Relaxed surfaces of EuPt2As2 (P4/nmm)

Miller indices refer to the conventional cell with roughly a = 4.5 Å, c = 10.0 Å. A slab's termination, or an adsorbate's site, needn't be the most stable one. Unless it was free, the lattice is the bulk crystal's, which may come from another functional.

A (001) slab (8 As, 4 Eu and 8 Pt atoms), relaxed in RPBE with the first 12 atoms held:
20
Lattice="6.3866 0 0 0 6.3935 0 0 0 24.2828" pbc="T T F"
Eu 4.79 0 6.758
Eu 1.597 3.197 6.758
Pt 1.597 0 7.81
Pt 4.79 3.197 7.81
As 0 1.598 8.984
As 3.193 1.598 8.984
As 0 4.795 8.984
As 3.193 4.795 8.984
Pt 4.79 0 10.194
Pt 1.597 3.197 10.194
Eu 1.597 0 11.488
Eu 4.79 3.197 11.488
As 4.79 0 12.738
As 1.597 3.197 12.738
Pt 0 1.598 13.956
Pt 3.193 1.598 13.956
Pt 0 4.795 13.956
Pt 3.193 4.795 13.956
As 1.597 0 15.112
As 4.79 3.197 15.112

A (001) slab with N added as an adsorbate (8 As, 4 Eu, 1 N and 8 Pt atoms, net moment 0.1 μB), relaxed in RPBE with the first 12 atoms held:
21
Lattice="6.3866 0 0 0 6.3935 0 0 0 24.2828" pbc="T T F"
As 1.597 0 6.704
As 4.79 3.197 6.704
Pt 0 1.598 7.86
Pt 3.193 1.598 7.86
Pt 0 4.795 7.86
Pt 3.193 4.795 7.86
As 4.79 0 9.095
As 1.597 3.197 9.095
Eu 1.597 0 10.295
Eu 4.79 3.197 10.295
Pt 4.79 0 11.589
Pt 1.597 3.197 11.589
As 0.062 1.537 12.689
As 3.239 4.75 12.827
As 3.238 1.663 12.864
As 6.323 4.751 12.865
Pt 1.636 6.355 13.812
Pt 4.686 3.299 14.284
Eu 4.943 0.296 15.154
Eu 1.301 3.043 15.154
N 5.624 2.362 15.821

A (001) slab with N added as an adsorbate (8 As, 4 Eu, 1 N and 8 Pt atoms), relaxed in RPBE with the first 12 atoms held:
21
Lattice="6.3866 0 0 0 6.3935 0 0 0 24.2828" pbc="T T F"
As 1.597 0 6.704
As 4.79 3.197 6.704
Pt 0 1.598 7.86
Pt 3.193 1.598 7.86
Pt 0 4.795 7.86
Pt 3.193 4.795 7.86
As 4.79 0 9.095
As 1.597 3.197 9.095
Eu 1.597 0 10.295
Eu 4.79 3.197 10.295
Pt 4.79 0 11.589
Pt 1.597 3.197 11.589
As 3.403 1.807 12.733
As 0.061 4.856 12.74
As 0.033 1.611 12.855
As 3.206 4.828 12.856
Pt 4.966 3.372 14.027
Pt 1.527 6.324 14.079
N 3.002 1.408 14.552
Eu 4.838 0.01 15.101
Eu 1.609 3.246 15.101

A (001) slab with N added as an adsorbate (8 As, 4 Eu, 1 N and 8 Pt atoms), relaxed in RPBE with the first 12 atoms held:
21
Lattice="6.3866 0 0 0 6.3935 0 0 0 24.2828" pbc="T T F"
As 1.597 0 6.704
As 4.79 3.197 6.704
Pt 0 1.598 7.86
Pt 3.193 1.598 7.86
Pt 0 4.795 7.86
Pt 3.193 4.795 7.86
As 4.79 0 9.095
As 1.597 3.197 9.095
Eu 1.597 0 10.295
Eu 4.79 3.197 10.295
Pt 4.79 0 11.589
Pt 1.597 3.197 11.589
As 3.193 4.796 12.657
As 0 1.599 12.782
As 3.193 1.598 12.828
As 0 4.795 12.827
Pt 1.53 0.067 14.015
Pt 4.856 3.13 14.015
N 3.194 4.795 14.559
Eu 4.822 0.034 15.085
Eu 1.564 3.163 15.085

A (001) slab (8 As, 4 Eu and 8 Pt atoms, net moment 0.1 μB), relaxed in RPBE with the first 12 atoms held:
20
Lattice="6.3866 0 0 0 6.3935 0 0 0 24.2828" pbc="T T F"
As 1.597 0 6.704
As 4.79 3.197 6.704
Pt 0 1.598 7.86
Pt 3.193 1.598 7.86
Pt 0 4.795 7.86
Pt 3.193 4.795 7.86
As 4.79 0 9.095
As 1.597 3.197 9.095
Eu 1.597 0 10.295
Eu 4.79 3.197 10.295
Pt 4.79 0 11.589
Pt 1.597 3.197 11.589
As 3.198 1.603 12.826
As 6.382 1.603 12.826
As 3.197 4.791 12.826
As 6.382 4.791 12.826
Pt 1.596 0 13.987
Pt 4.79 3.197 14.041
Eu 4.79 0 15.055
Eu 1.596 3.197 15.054
